Relaxed crystal structures

Eu3Pd2 (R-3), relaxed in r2SCAN:
{"group": "R-3", "cell": {"a": 9.117, "c": 17.269}, "sites": [["Eu", "3a", 0, 0, 0], ["Eu", "6c", 0, 0, 0.204], ["Eu", "18f", 0.0127, 0.2573, 0.5937], ["Pd", "18f", 0.0229, 0.608, 0.5657]]}

Y3Au2 (R-3), relaxed in r2SCAN:
{"group": "R-3", "cell": {"a": 8.953, "c": 16.777}, "sites": [["Y", "3a", 0, 0, 0], ["Y", "6c", 0, 0, 0.2033], ["Y", "18f", 0.0082, 0.2478, 0.5897], ["Au", "18f", 0.0159, 0.6134, 0.5719]]}

Lu3Ir2 (R-3), relaxed in r2SCAN:
{"group": "R-3", "cell": {"a": 8.304, "c": 16.403}, "sites": [["Lu", "3a", 0, 0, 0], ["Lu", "6c", 0, 0, 0.1976], ["Lu", "18f", 0.0046, 0.261, 0.5958], ["Ir", "18f", 0.0175, 0.6235, 0.5685]]}

Sc3Ir2 (R-3), relaxed in r2SCAN:
{"group": "R-3", "cell": {"a": 7.977, "c": 15.843}, "sites": [["Sc", "3a", 0, 0, 0], ["Sc", "6c", 0, 0, 0.2006], ["Sc", "18f", 0.0043, 0.2616, 0.5988], ["Ir", "18f", 0.0161, 0.6283, 0.5666]]}

Y3Rh2 (R-3), relaxed in r2SCAN:
{"group": "R-3", "cell": {"a": 8.585, "c": 16.468}, "sites": [["Y", "3a", 0, 0, 0], ["Y", "6c", 0, 0, 0.2027], ["Y", "18f", 0.0131, 0.2605, 0.5945], ["Rh", "18f", 0.0193, 0.6174, 0.5686]]}

Lu2ScIr2 (R-3), relaxed in r2SCAN:
{"group": "R-3", "cell": {"a": 8.145, "c": 16.448}, "sites": [["Sc", "3a", 0, 0, 0], ["Sc", "6c", 0, 0, 0.194], ["Lu", "18f", 0.0039, 0.2633, 0.597], ["Ir", "18f", 0.0164, 0.6202, 0.5676]]}

Sc3As2 (R-3), relaxed in r2SCAN:
{"group": "R-3", "cell": {"a": 7.995, "c": 16.409}, "sites": [["Sc", "3a", 0, 0, 0], ["Sc", "6c", 0, 0, 0.1861], ["Sc", "18f", -0.0025, 0.2557, 0.5867], ["As", "18f", 0.0121, 0.6224, 0.5807]]}

Yb3As2 (R-3), relaxed in PBE:
{"group": "R-3", "cell": {"a": 8.595, "c": 18.193}, "sites": [["Yb", "3a", 0, 0, 0], ["Yb", "6c", 0, 0, 0.1826], ["Yb", "18f", -0.0021, 0.2661, 0.5876], ["As", "18f", 0.011, 0.6253, 0.5812]]}

Yb3As2 (R-3), relaxed in r2SCAN:
{"group": "R-3", "cell": {"a": 8.536, "c": 18.157}, "sites": [["Yb", "3a", 0, 0, 0], ["Yb", "6c", 0, 0, 0.1818], ["Yb", "18f", -0.0025, 0.2671, 0.5876], ["As", "18f", 0.0103, 0.6255, 0.5816]]}

La2Yb7As6 (R-3), relaxed in PBE:
{"group": "R-3", "cell": {"a": 8.749, "c": 18.189}, "sites": [["Yb", "3a", 0, 0, 0], ["La", "6c", 0, 0, 0.1874], ["Yb", "18f", -0.0011, 0.2579, 0.5887], ["As", "18f", 0.0168, 0.6283, 0.5817]]}

Na2Yb7As6 (R-3), relaxed in PBE:
{"group": "R-3", "cell": {"a": 8.716, "c": 17.917}, "sites": [["Yb", "3a", 0, 0, 0], ["Na", "6c", 0, 0, 0.1838], ["Yb", "18f", -0.0106, 0.2927, 0.5846], ["As", "18f", 0.0163, 0.6492, 0.583]]}

Sr2Yb7As6 (R-3), relaxed in PBE:
{"group": "R-3", "cell": {"a": 8.819, "c": 18.369}, "sites": [["Yb", "3a", 0, 0, 0], ["Sr", "6c", 0, 0, 0.1867], ["Yb", "18f", -0.0026, 0.2714, 0.5891], ["As", "18f", 0.0169, 0.6384, 0.5828]]}

Eu2YbAs2 (R-3), relaxed in r2SCAN:
{"group": "R-3", "cell": {"a": 8.783, "c": 18.839}, "sites": [["Yb", "3a", 0, 0, 0], ["Yb", "6c", 0, 0, 0.1809], ["Eu", "18f", -0.0037, 0.264, 0.5882], ["As", "18f", 0.0149, 0.6212, 0.5807]]}
